Relaxed structures from a DFT study of the reaction Cl* + H* → HCl(g) (recombinative desorption) at the two atoms of one dimer (Si-Cl and Si-H) on otherwise H-covered Si(001)-2×1, strained by −1.5% in its plane

They can include metastable forms and reference structures, such as a clean host or a free molecule. Learned potentials proposed many of the starting structures, and made any amorphous part.

A slab (ClH47Si112), relaxed in r2SCAN+rVV10 with the first 64 atoms held:
160
Lattice="15.1441 0 0 0 15.1441 0 0 0 25" pbc="T T F"
H 1.893 0.771 6
H 5.679 0.771 6
H 9.465 0.771 6
H 13.251 0.771 6
H 1.893 3.015 6
H 5.679 3.015 6
H 9.465 3.015 6
H 13.251 3.015 6
H 1.893 4.557 6
H 5.679 4.557 6
H 9.465 4.557 6
H 13.251 4.557 6
H 1.893 6.801 6
H 5.679 6.801 6
H 9.465 6.801 6
H 13.251 6.801 6
H 1.893 8.343 6
H 5.679 8.343 6
H 9.465 8.343 6
H 13.251 8.343 6
H 1.893 10.587 6
H 5.679 10.587 6
H 9.465 10.587 6
H 13.251 10.587 6
H 1.893 12.129 6
H 5.679 12.129 6
H 9.465 12.129 6
H 13.251 12.129 6
H 1.893 14.373 6
H 5.679 14.373 6
H 9.465 14.373 6
H 13.251 14.373 6
Si 1.893 1.893 6.98
Si 5.679 1.893 6.98
Si 9.465 1.893 6.98
Si 13.251 1.893 6.98
Si 1.893 5.679 6.98
Si 5.679 5.679 6.98
Si 9.465 5.679 6.98
Si 13.251 5.679 6.98
Si 1.893 9.465 6.98
Si 5.679 9.465 6.98
Si 9.465 9.465 6.98
Si 13.251 9.465 6.98
Si 1.893 13.251 6.98
Si 5.679 13.251 6.98
Si 9.465 13.251 6.98
Si 13.251 13.251 6.98
Si 0 1.893 8.354
Si 3.786 1.893 8.354
Si 7.572 1.893 8.354
Si 11.358 1.893 8.354
Si 0 5.679 8.354
Si 3.786 5.679 8.354
Si 7.572 5.679 8.354
Si 11.358 5.679 8.354
Si 0 9.465 8.354
Si 3.786 9.465 8.354
Si 7.572 9.465 8.354
Si 11.358 9.465 8.354
Si 0 13.251 8.354
Si 3.786 13.251 8.354
Si 7.572 13.251 8.354
Si 11.358 13.251 8.354
Si 3.819 0 9.726
Si 7.54 0 9.726
Si 11.39 0 9.726
Si 15.112 0 9.726
Si 3.817 3.786 9.725
Si 7.539 3.786 9.726
Si 11.391 3.786 9.726
Si 15.112 3.786 9.726
Si 3.818 7.572 9.725
Si 7.539 7.572 9.725
Si 11.393 7.572 9.725
Si 15.113 7.572 9.726
Si 3.817 11.359 9.725
Si 7.539 11.358 9.726
Si 11.391 11.358 9.726
Si 15.112 11.358 9.726
Si 1.893 0 11.02
Si 9.465 0 11.021
Si 1.893 3.786 11.02
Si 9.465 3.786 11.02
Si 1.893 7.572 11.021
Si 9.466 7.572 11.017
Si 1.893 11.358 11.021
Si 9.465 11.358 11.02
Si 5.679 0 11.179
Si 13.251 0 11.178
Si 5.677 3.784 11.175
Si 13.252 3.786 11.177
Si 5.678 7.572 11.176
Si 13.252 7.572 11.178
Si 5.677 11.36 11.175
Si 13.252 11.359 11.177
Si 1.893 1.893 12.355
Si 9.465 1.893 12.356
Si 1.895 5.679 12.356
Si 9.47 5.681 12.354
Si 1.894 9.465 12.356
Si 9.47 9.463 12.354
Si 1.893 13.251 12.355
Si 9.465 13.251 12.356
Si 5.679 1.893 12.591
Si 13.251 1.893 12.591
Si 5.673 5.677 12.585
Si 13.255 5.678 12.59
Si 5.672 9.467 12.585
Si 13.255 9.466 12.59
Si 5.679 13.251 12.591
Si 13.251 13.251 12.591
Si 7.666 5.668 13.842
Si 7.666 9.476 13.842
Si 0.1 1.893 13.854
Si 3.686 1.893 13.854
Si 7.671 1.895 13.855
Si 11.259 1.893 13.854
Si 0.102 5.679 13.854
Si 3.686 5.679 13.857
Si 11.264 5.678 13.854
Si 0.101 9.465 13.854
Si 3.686 9.465 13.857
Si 11.264 9.467 13.854
Si 7.671 13.249 13.855
Si 0.1 13.251 13.854
Si 3.686 13.251 13.854
Si 11.259 13.251 13.854
Si 0.692 0 15.096
Si 3.094 0 15.096
Si 8.263 0 15.096
Si 10.665 0 15.096
Si 0.693 3.786 15.096
Si 3.095 3.786 15.098
Si 8.265 3.787 15.101
Si 10.667 3.787 15.098
Si 0.695 7.572 15.096
Si 3.097 7.572 15.101
Si 8.27 7.572 15.055
Si 10.674 7.572 15.093
Si 0.693 11.358 15.097
Si 3.095 11.358 15.098
Si 8.265 11.357 15.1
Si 10.666 11.358 15.098
H 0.135 0 16.48
H 3.651 0.001 16.481
H 7.707 -0.001 16.481
H 11.223 0.001 16.481
H 0.134 3.786 16.48
H 3.652 3.785 16.482
H 7.703 3.792 16.482
H 11.225 3.788 16.482
H 0.135 7.571 16.48
H 3.652 7.572 16.485
H 11.19 7.573 16.493
H 0.135 11.357 16.481
H 3.653 11.359 16.482
H 7.702 11.352 16.481
H 11.224 11.357 16.482
Cl 7.471 7.571 16.98

A slab (H46Si112), relaxed in r2SCAN+rVV10 with the first 64 atoms held:
158
Lattice="15.1441 0 0 0 15.1441 0 0 0 25" pbc="T T F"
H 1.893 0.771 6
H 5.679 0.771 6
H 9.465 0.771 6
H 13.251 0.771 6
H 1.893 3.015 6
H 5.679 3.015 6
H 9.465 3.015 6
H 13.251 3.015 6
H 1.893 4.557 6
H 5.679 4.557 6
H 9.465 4.557 6
H 13.251 4.557 6
H 1.893 6.801 6
H 5.679 6.801 6
H 9.465 6.801 6
H 13.251 6.801 6
H 1.893 8.343 6
H 5.679 8.343 6
H 9.465 8.343 6
H 13.251 8.343 6
H 1.893 10.587 6
H 5.679 10.587 6
H 9.465 10.587 6
H 13.251 10.587 6
H 1.893 12.129 6
H 5.679 12.129 6
H 9.465 12.129 6
H 13.251 12.129 6
H 1.893 14.373 6
H 5.679 14.373 6
H 9.465 14.373 6
H 13.251 14.373 6
Si 1.893 1.893 6.98
Si 5.679 1.893 6.98
Si 9.465 1.893 6.98
Si 13.251 1.893 6.98
Si 1.893 5.679 6.98
Si 5.679 5.679 6.98
Si 9.465 5.679 6.98
Si 13.251 5.679 6.98
Si 1.893 9.465 6.98
Si 5.679 9.465 6.98
Si 9.465 9.465 6.98
Si 13.251 9.465 6.98
Si 1.893 13.251 6.98
Si 5.679 13.251 6.98
Si 9.465 13.251 6.98
Si 13.251 13.251 6.98
Si 0 1.893 8.354
Si 3.786 1.893 8.354
Si 7.572 1.893 8.354
Si 11.358 1.893 8.354
Si 0 5.679 8.354
Si 3.786 5.679 8.354
Si 7.572 5.679 8.354
Si 11.358 5.679 8.354
Si 0 9.465 8.354
Si 3.786 9.465 8.354
Si 7.572 9.465 8.354
Si 11.358 9.465 8.354
Si 0 13.251 8.354
Si 3.786 13.251 8.354
Si 7.572 13.251 8.354
Si 11.358 13.251 8.354
Si 3.821 0 9.727
Si 7.541 0 9.726
Si 11.392 0 9.726
Si 15.114 0 9.724
Si 3.814 3.786 9.726
Si 7.532 3.784 9.72
Si 11.393 3.786 9.724
Si 15.107 3.788 9.729
Si 3.817 7.572 9.726
Si 7.547 7.572 9.728
Si 11.396 7.572 9.729
Si 15.111 7.572 9.727
Si 3.815 11.358 9.726
Si 7.532 11.36 9.72
Si 11.393 11.358 9.724
Si 15.107 11.356 9.729
Si 1.894 0 11.02
Si 9.467 0 11.02
Si 1.89 3.787 11.021
Si 9.459 3.773 11.003
Si 1.893 7.572 11.021
Si 9.471 7.572 11.027
Si 1.89 11.357 11.021
Si 9.459 11.371 11.003
Si 5.683 0 11.181
Si 13.255 0 11.174
Si 5.677 3.783 11.177
Si 13.247 3.794 11.187
Si 5.684 7.572 11.172
Si 13.256 7.572 11.185
Si 5.677 11.361 11.177
Si 13.247 11.35 11.187
Si 9.499 5.661 12.344
Si 9.499 9.483 12.345
Si 1.894 1.893 12.355
Si 9.469 1.893 12.353
Si 1.892 5.679 12.356
Si 1.892 9.465 12.356
Si 1.894 13.251 12.355
Si 9.469 13.251 12.353
Si 5.682 1.894 12.595
Si 13.255 1.892 12.586
Si 5.674 5.681 12.585
Si 13.237 5.686 12.61
Si 5.674 9.462 12.585
Si 13.238 9.458 12.61
Si 5.682 13.25 12.595
Si 13.255 13.252 12.586
Si 11.265 1.896 13.848
Si 7.669 5.637 13.846
Si 7.669 9.507 13.846
Si 11.265 13.248 13.848
Si 0.101 1.893 13.854
Si 3.687 1.893 13.855
Si 7.678 1.895 13.856
Si 0.098 5.682 13.857
Si 3.686 5.679 13.856
Si 11.248 5.74 13.891
Si 11.248 9.405 13.89
Si 0.098 9.462 13.857
Si 3.686 9.466 13.856
Si 7.678 13.249 13.856
Si 0.101 13.251 13.853
Si 3.688 13.251 13.854
Si 8.661 7.572 14.641
Si 0.693 0 15.095
Si 3.094 0 15.097
Si 8.274 0 15.096
Si 10.675 0 15.089
Si 0.692 3.787 15.096
Si 3.093 3.785 15.097
Si 8.307 3.773 15.107
Si 10.706 3.801 15.088
Si 0.697 7.572 15.101
Si 3.098 7.572 15.098
Si 10.707 11.343 15.088
Si 0.692 11.357 15.096
Si 3.093 11.36 15.097
Si 8.307 11.37 15.107
Si 10.858 7.573 15.349
H 0.136 0 16.481
H 3.653 0 16.481
H 7.718 -0.001 16.481
H 11.232 0.001 16.474
H 0.138 3.784 16.482
H 3.653 3.786 16.481
H 7.733 3.796 16.483
H 11.245 3.777 16.48
H 0.146 7.571 16.487
H 3.661 7.572 16.48
H 7.733 11.346 16.484
H 0.138 11.36 16.482
H 3.653 11.359 16.481
H 11.246 11.368 16.48

A slab (H46Si112), relaxed in r2SCAN+rVV10 with the first 64 atoms held:
158
Lattice="15.1441 0 0 0 15.1441 0 0 0 25" pbc="T T F"
H 1.893 0.771 6
H 5.679 0.771 6
H 9.465 0.771 6
H 13.251 0.771 6
H 1.893 3.015 6
H 5.679 3.015 6
H 9.465 3.015 6
H 13.251 3.015 6
H 1.893 4.557 6
H 5.679 4.557 6
H 9.465 4.557 6
H 13.251 4.557 6
H 1.893 6.801 6
H 5.679 6.801 6
H 9.465 6.801 6
H 13.251 6.801 6
H 1.893 8.343 6
H 5.679 8.343 6
H 9.465 8.343 6
H 13.251 8.343 6
H 1.893 10.587 6
H 5.679 10.587 6
H 9.465 10.587 6
H 13.251 10.587 6
H 1.893 12.129 6
H 5.679 12.129 6
H 9.465 12.129 6
H 13.251 12.129 6
H 1.893 14.373 6
H 5.679 14.373 6
H 9.465 14.373 6
H 13.251 14.373 6
Si 1.893 1.893 6.98
Si 5.679 1.893 6.98
Si 9.465 1.893 6.98
Si 13.251 1.893 6.98
Si 1.893 5.679 6.98
Si 5.679 5.679 6.98
Si 9.465 5.679 6.98
Si 13.251 5.679 6.98
Si 1.893 9.465 6.98
Si 5.679 9.465 6.98
Si 9.465 9.465 6.98
Si 13.251 9.465 6.98
Si 1.893 13.251 6.98
Si 5.679 13.251 6.98
Si 9.465 13.251 6.98
Si 13.251 13.251 6.98
Si 0 1.893 8.354
Si 3.786 1.893 8.354
Si 7.572 1.893 8.354
Si 11.358 1.893 8.354
Si 0 5.679 8.354
Si 3.786 5.679 8.354
Si 7.572 5.679 8.354
Si 11.358 5.679 8.354
Si 0 9.465 8.354
Si 3.786 9.465 8.354
Si 7.572 9.465 8.354
Si 11.358 9.465 8.354
Si 0 13.251 8.354
Si 3.786 13.251 8.354
Si 7.572 13.251 8.354
Si 11.358 13.251 8.354
Si 3.816 0 9.724
Si 7.538 0 9.726
Si 11.388 0 9.726
Si 15.109 0 9.727
Si 3.823 3.788 9.729
Si 7.537 3.786 9.724
Si 11.397 3.784 9.72
Si 15.115 3.786 9.726
Si 3.82 7.572 9.727
Si 7.534 7.572 9.729
Si 11.383 7.572 9.728
Si 15.112 7.572 9.726
Si 3.823 11.356 9.729
Si 7.537 11.358 9.724
Si 11.397 11.36 9.72
Si 15.115 11.358 9.726
Si 1.891 0 11.02
Si 9.463 0 11.021
Si 1.896 3.787 11.021
Si 9.471 3.775 11.003
Si 1.893 7.572 11.021
Si 9.459 7.572 11.028
Si 1.896 11.358 11.021
Si 9.471 11.369 11.003
Si 5.675 0 11.174
Si 13.247 0 11.181
Si 5.683 3.794 11.187
Si 13.253 3.783 11.176
Si 5.675 7.572 11.186
Si 13.246 7.572 11.173
Si 5.683 11.351 11.187
Si 13.253 11.361 11.177
Si 9.431 5.662 12.348
Si 9.431 9.482 12.348
Si 1.891 1.893 12.355
Si 9.461 1.894 12.352
Si 1.894 5.679 12.356
Si 1.894 9.465 12.356
Si 1.891 13.251 12.355
Si 9.461 13.25 12.352
Si 5.675 1.892 12.586
Si 13.248 1.894 12.595
Si 5.691 5.685 12.609
Si 13.256 5.681 12.585
Si 5.692 9.459 12.609
Si 13.256 9.463 12.585
Si 5.675 13.252 12.586
Si 13.248 13.25 12.595
Si 7.665 1.896 13.848
Si 11.262 5.635 13.847
Si 11.261 9.509 13.847
Si 7.665 13.248 13.848
Si 0.098 1.893 13.854
Si 3.685 1.894 13.853
Si 11.251 1.895 13.856
Si 0.1 5.678 13.856
Si 3.687 5.682 13.856
Si 7.68 5.736 13.891
Si 7.68 9.408 13.891
Si 0.1 9.466 13.856
Si 3.687 9.462 13.856
Si 11.251 13.249 13.856
Si 0.098 13.251 13.854
Si 3.685 13.251 13.853
Si 10.274 7.572 14.641
Si 0.691 0 15.096
Si 3.093 0 15.095
Si 8.255 0 15.089
Si 10.656 0 15.095
Si 0.692 3.785 15.097
Si 3.094 3.787 15.096
Si 8.224 3.798 15.091
Si 10.623 3.773 15.109
Si 0.688 7.572 15.098
Si 3.089 7.572 15.1
Si 8.225 11.346 15.091
Si 0.692 11.36 15.097
Si 3.094 11.357 15.096
Si 10.623 11.372 15.109
Si 8.076 7.572 15.343
H 0.133 0 16.48
H 3.649 0 16.48
H 7.698 0 16.474
H 11.213 0 16.48
H 0.133 3.785 16.481
H 3.648 3.784 16.481
H 7.685 3.774 16.483
H 11.198 3.795 16.485
H 0.124 7.572 16.48
H 3.641 7.573 16.487
H 11.199 11.349 16.485
H 0.133 11.358 16.481
H 3.648 11.361 16.481
H 7.685 11.369 16.483
